Relaxed structures: I-42d ZnSiAs2(110) on P41212 MgAs4(100)

4 cells of ZnSiAs2(110) on 2 of MgAs4(100), with [001] along [010]; the film is strained by +0.2% and −0.9% in the plane and +0.4% along its normal. The learned potential PET-MAD placed the film on the substrate, for up to three pairs of terminations. DFT then relaxed up to 6 Å on each side of the interface, with the rest of the substrate held and the rest of the film rigid, and the same atoms of each slab alone.

The strained slab of I-42d ZnSiAs2(110) alone (96 As, 48 Si and 48 Zn atoms), relaxed in r2SCAN+rVV10:
192
Lattice="10.801 0 0 0 15.8457 0 0 0 35.84" pbc="T T F"
As 2.878 3.915 6.597
As 8.278 7.877 6.597
As 2.878 11.837 6.596
As 8.278 15.799 6.596
As 8.309 3.74 6.93
As 2.909 7.702 6.929
As 8.31 11.663 6.929
As 2.909 15.625 6.93
Zn 1.772 1.934 7.423
Zn 7.173 5.896 7.423
Zn 1.772 9.857 7.423
Zn 7.173 13.818 7.423
Si 7.205 1.731 7.463
Si 1.805 5.693 7.463
Si 7.205 9.655 7.463
Si 1.805 13.616 7.463
As 5.399 1.876 8.92
Zn 3.964 3.901 8.864
As 10.799 5.837 8.92
Zn 9.364 7.863 8.865
As 5.399 9.799 8.919
Zn 3.964 11.824 8.864
As 10.799 13.76 8.919
Zn 9.364 15.785 8.864
Si 9.491 3.861 8.96
Si 4.09 7.823 8.96
Si 9.491 11.784 8.959
Si 4.09 15.746 8.96
As 0.011 1.907 9.069
As 5.412 5.869 9.068
As 0.011 9.83 9.069
As 5.412 13.791 9.068
As 8.143 3.905 10.913
As 2.743 7.866 10.913
As 8.143 11.828 10.913
As 2.743 15.789 10.913
Si 1.367 1.856 10.99
Zn 6.77 1.893 10.986
As 2.712 3.799 11.003
Si 6.768 5.817 10.99
Zn 1.369 5.855 10.986
As 8.112 7.76 11.003
Si 1.367 9.779 10.99
Zn 6.77 9.816 10.986
As 2.712 11.722 11.003
Si 6.768 13.74 10.99
Zn 1.369 13.778 10.986
As 8.112 15.683 11.003
As 0.014 1.821 12.905
As 5.414 5.782 12.905
As 0.014 9.744 12.905
As 5.414 13.705 12.905
As 5.406 1.921 13.006
Zn 9.458 3.849 12.951
Si 4.058 3.853 12.958
As 0.005 5.882 13.006
Zn 4.057 7.81 12.951
Si 9.458 7.814 12.958
As 5.406 9.844 13.006
Si 4.058 11.776 12.958
Zn 9.458 11.771 12.951
As 0.005 13.805 13.006
Zn 4.057 15.733 12.951
Si 9.458 15.737 12.958
Zn 1.359 1.866 14.943
Si 6.758 1.871 14.94
As 2.704 3.899 14.889
Si 1.357 5.833 14.94
Zn 6.759 5.828 14.943
As 8.104 7.861 14.889
Zn 1.359 9.789 14.943
Si 6.758 9.794 14.94
As 2.704 11.822 14.889
Si 1.357 13.756 14.94
Zn 6.759 13.75 14.943
As 8.104 15.784 14.889
As 8.116 3.801 14.991
As 2.715 7.763 14.991
As 8.116 11.724 14.991
As 2.715 15.686 14.991
As 5.414 1.821 16.877
Zn 4.057 3.849 16.922
Si 9.458 3.853 16.93
As 0.014 5.782 16.877
Si 4.058 7.814 16.93
Zn 9.458 7.81 16.922
As 5.414 9.744 16.877
Zn 4.057 11.771 16.922
Si 9.458 11.776 16.93
As 0.014 13.705 16.877
Si 4.058 15.737 16.93
Zn 9.458 15.733 16.922
As 0.005 1.921 16.978
As 5.406 5.882 16.978
As 0.005 9.844 16.978
As 5.406 13.805 16.978
Si 1.357 1.871 18.911
Zn 6.759 1.866 18.915
As 8.104 3.899 18.861
Zn 1.359 5.828 18.915
Si 6.758 5.833 18.911
As 2.704 7.861 18.861
Si 1.357 9.794 18.911
Zn 6.759 9.789 18.915
As 8.104 11.822 18.861
Zn 1.359 13.75 18.915
Si 6.758 13.756 18.911
As 2.704 15.784 18.861
As 2.715 3.801 18.962
As 8.116 7.763 18.962
As 2.715 11.724 18.962
As 8.116 15.686 18.962
As 0.014 1.821 20.848
As 5.414 5.782 20.848
As 0.014 9.744 20.848
As 5.414 13.705 20.848
As 5.406 1.921 20.949
Zn 9.458 3.849 20.893
Si 4.058 3.853 20.901
As 0.005 5.882 20.949
Zn 4.057 7.81 20.893
Si 9.458 7.814 20.901
As 5.406 9.844 20.949
Si 4.058 11.776 20.901
Zn 9.458 11.771 20.893
As 0.005 13.805 20.949
Zn 4.057 15.733 20.893
Si 9.458 15.737 20.901
As 2.704 3.899 22.832
As 8.104 7.861 22.832
As 2.704 11.822 22.832
As 8.104 15.784 22.832
Zn 1.359 1.866 22.886
Si 6.758 1.871 22.883
As 8.116 3.801 22.934
Si 1.357 5.833 22.883
Zn 6.759 5.828 22.886
As 2.715 7.763 22.934
Zn 1.359 9.789 22.886
Si 6.758 9.794 22.883
As 8.116 11.724 22.934
Si 1.357 13.756 22.883
Zn 6.759 13.75 22.886
As 2.715 15.686 22.934
As 5.412 1.823 24.839
Zn 4.064 3.867 24.846
As 0.011 5.784 24.839
Zn 9.464 7.829 24.846
As 5.412 9.746 24.839
Zn 4.064 11.79 24.846
As 0.011 13.707 24.839
Zn 9.464 15.752 24.846
As 0.04 1.918 24.916
Si 9.468 3.838 24.853
As 5.441 5.879 24.916
Si 4.067 7.799 24.853
As 0.04 9.841 24.916
Si 9.468 11.761 24.853
As 5.441 13.802 24.916
Si 4.067 15.722 24.853
As 8.103 3.88 26.771
As 2.703 7.841 26.771
As 8.103 11.802 26.771
As 2.703 15.764 26.771
Si 1.389 1.882 26.883
As 2.715 3.852 26.911
Si 6.789 5.844 26.883
As 8.116 7.813 26.911
Si 1.389 9.805 26.883
As 2.715 11.775 26.911
Si 6.789 13.766 26.883
As 8.116 15.736 26.911
Zn 6.671 1.901 26.973
Zn 1.27 5.862 26.973
Zn 6.671 9.824 26.973
Zn 1.27 13.785 26.973
Si 4.511 3.723 28.396
Zn 9.847 3.919 28.423
Si 9.912 7.684 28.396
Zn 4.447 7.88 28.423
Si 4.511 11.645 28.396
Zn 9.847 11.842 28.423
Si 9.912 15.607 28.396
Zn 4.447 15.803 28.423
As 0.202 1.77 28.919
As 5.602 5.732 28.919
As 0.202 9.693 28.919
As 5.602 13.655 28.919
As 5.581 1.927 29.225
As 0.18 5.888 29.225
As 5.581 9.85 29.225
As 0.18 13.811 29.225
